Relaxed structures: Fm-3m ZrC(100) on F-43m ErAuSn(100)

4 cells of ZrC(100) on 2 of ErAuSn(100), with [01-1] along [001]; the film is strained by −0.5% and −0.5% in the plane and +0.4% along its normal. The learned potential PET-MAD placed the film on the substrate, for up to three pairs of terminations. DFT then relaxed up to 6 Å on each side of the interface, with the rest of the substrate held and the rest of the film rigid, and the same atoms of each slab alone.

The interface (14 Au, 20 C, 14 Er, 14 Sn and 20 Zr atoms), relaxed in r2SCAN+rVV10:
82
Lattice="4.6795 4.6795 0 -4.6795 4.6795 0 0 0 48" pbc="T T F"
Au -2.339 4.676 6.915
Sn 2.337 2.419 8.135
Sn 2.335 6.942 8.137
Er 0.199 4.683 8.232
Er 4.473 4.684 8.224
Au -0.002 2.341 9.888
Au -0.001 7.025 9.888
Er -2.34 2.343 11.568
Sn 0.012 4.68 11.576
Sn 4.667 4.68 11.575
Er -2.34 7.017 11.566
Au -2.34 4.679 13.257
Au 2.34 4.679 13.257
Er 0 0 14.911
Sn -2.34 2.34 14.911
Sn 2.34 2.34 14.911
Er 0 4.679 14.911
Au 0 2.34 16.566
Au 0 7.019 16.566
Sn 0 0 18.22
Er -2.34 2.34 18.22
Er 2.34 2.34 18.22
Sn 0 4.679 18.22
Au -2.34 4.679 19.875
Au 2.34 4.679 19.875
Er 0 0 21.529
Sn -2.34 2.34 21.529
Sn 2.34 2.34 21.529
Er 0 4.679 21.529
Au 0 2.34 23.184
Au 0 7.019 23.184
Er -2.338 2.339 24.838
Er 2.34 2.339 24.837
Sn 0.002 4.685 24.848
Sn 0.002 9.353 24.849
Au -2.337 4.678 26.5
Au 2.343 4.679 26.5
Sn -2.309 2.339 28.141
Sn 2.323 2.339 28.136
Er 0.002 4.881 28.18
Er 0.002 9.155 28.182
Au 0.012 2.34 29.618
Zr -2.328 2.343 31.635
Zr -2.3 7.022 31.634
C 0.026 2.342 31.727
C -2.313 4.683 31.661
C 2.367 4.681 31.661
C 0.026 7.022 31.662
Zr -4.653 4.658 31.755
Zr 0.026 4.707 31.755
C -2.314 2.343 33.977
Zr 0.027 2.343 33.999
C -4.653 4.678 33.972
Zr -2.313 4.683 34.003
C 0.027 4.687 33.972
Zr 2.366 4.682 34.003
C -2.312 7.022 33.977
Zr 0.026 7.022 34.014
Zr -2.313 2.343 36.349
C 0.027 2.343 36.349
Zr -4.653 4.682 36.349
C -2.313 4.682 36.349
Zr 0.027 4.682 36.349
C 2.366 4.682 36.349
Zr -2.313 7.022 36.349
C 0.027 7.022 36.349
C -2.315 2.342 38.711
Zr 0.025 2.344 38.673
C -4.655 4.682 38.711
Zr -2.315 4.683 38.673
C 0.024 4.682 38.711
Zr 2.365 4.683 38.673
C -2.315 7.021 38.711
Zr 0.025 7.023 38.673
Zr -2.316 2.342 40.971
C 0.027 2.341 41.048
Zr -4.656 4.682 40.971
C -2.313 4.681 41.048
Zr 0.024 4.682 40.971
C 2.367 4.681 41.048
Zr -2.316 7.021 40.971
C 0.027 7.021 41.048

The slab of F-43m ErAuSn(100) alone (14 Au, 14 Er and 14 Sn atoms), relaxed in r2SCAN+rVV10:
42
Lattice="4.6795 4.6795 0 -4.6795 4.6795 0 0 0 35.84" pbc="T T F"
Au -2.339 4.676 6.612
Sn 2.337 2.419 7.831
Sn 2.335 6.942 7.833
Er 0.199 4.683 7.928
Er 4.473 4.684 7.92
Au -0.002 2.341 9.584
Au -0.001 7.025 9.584
Er -2.34 2.343 11.263
Sn 0.012 4.68 11.272
Sn 4.667 4.68 11.271
Er -2.34 7.017 11.262
Au -2.34 4.679 12.953
Au 2.34 4.679 12.953
Er 0 0 14.607
Sn -2.34 2.34 14.607
Sn 2.34 2.34 14.607
Er 0 4.679 14.607
Au 0 2.34 16.262
Au 0 7.019 16.262
Sn 0 0 17.916
Er -2.34 2.34 17.916
Er 2.34 2.34 17.916
Sn 0 4.679 17.916
Au -2.34 4.679 19.571
Au 2.34 4.679 19.571
Er 0 0 21.225
Sn -2.34 2.34 21.225
Sn 2.34 2.34 21.225
Er 0 4.679 21.225
Au 0 2.34 22.88
Au 0 7.019 22.88
Er -2.335 2.34 24.536
Er 2.335 2.34 24.536
Sn 0 4.687 24.521
Sn 0 9.352 24.521
Au -2.34 4.68 26.159
Au 2.34 4.679 26.16
Er 0 4.891 27.791
Er 0 9.148 27.791
Sn -2.228 7.019 27.913
Sn 2.227 7.019 27.912
Au -0.001 2.34 28.979

The strained slab of Fm-3m ZrC(100) alone (20 C and 20 Zr atoms), relaxed in r2SCAN+rVV10:
40
Lattice="4.6795 4.6795 0 -4.6795 4.6795 0 0 0 23.04" pbc="T T F"
C 0.037 2.341 6.819
C -2.303 4.681 6.819
C 2.377 4.681 6.819
C 0.037 7.021 6.819
Zr -2.304 2.342 6.886
Zr -4.644 4.682 6.886
Zr 0.036 4.682 6.886
Zr -2.304 7.021 6.886
C -2.303 2.342 9.145
C -4.643 4.681 9.145
C 0.036 4.681 9.145
C -2.303 7.021 9.145
Zr 0.036 2.342 9.178
Zr -2.304 4.682 9.178
Zr 2.376 4.682 9.178
Zr 0.036 7.021 9.178
Zr -2.304 2.342 11.521
C 0.036 2.342 11.521
Zr -4.644 4.682 11.521
C -2.304 4.682 11.521
Zr 0.036 4.682 11.521
C 2.375 4.682 11.521
Zr -2.304 7.022 11.521
C 0.036 7.022 11.521
Zr 0.034 2.343 13.846
Zr -2.306 4.683 13.846
Zr 2.373 4.683 13.846
Zr 0.034 7.023 13.846
C -2.306 2.342 13.884
C -4.646 4.681 13.884
C 0.033 4.681 13.884
C -2.306 7.021 13.884
Zr -2.307 2.341 16.144
Zr -4.647 4.681 16.144
Zr 0.033 4.681 16.144
Zr -2.307 7.021 16.144
C 0.036 2.341 16.221
C -2.304 4.68 16.221
C 2.376 4.68 16.221
C 0.036 7.02 16.221
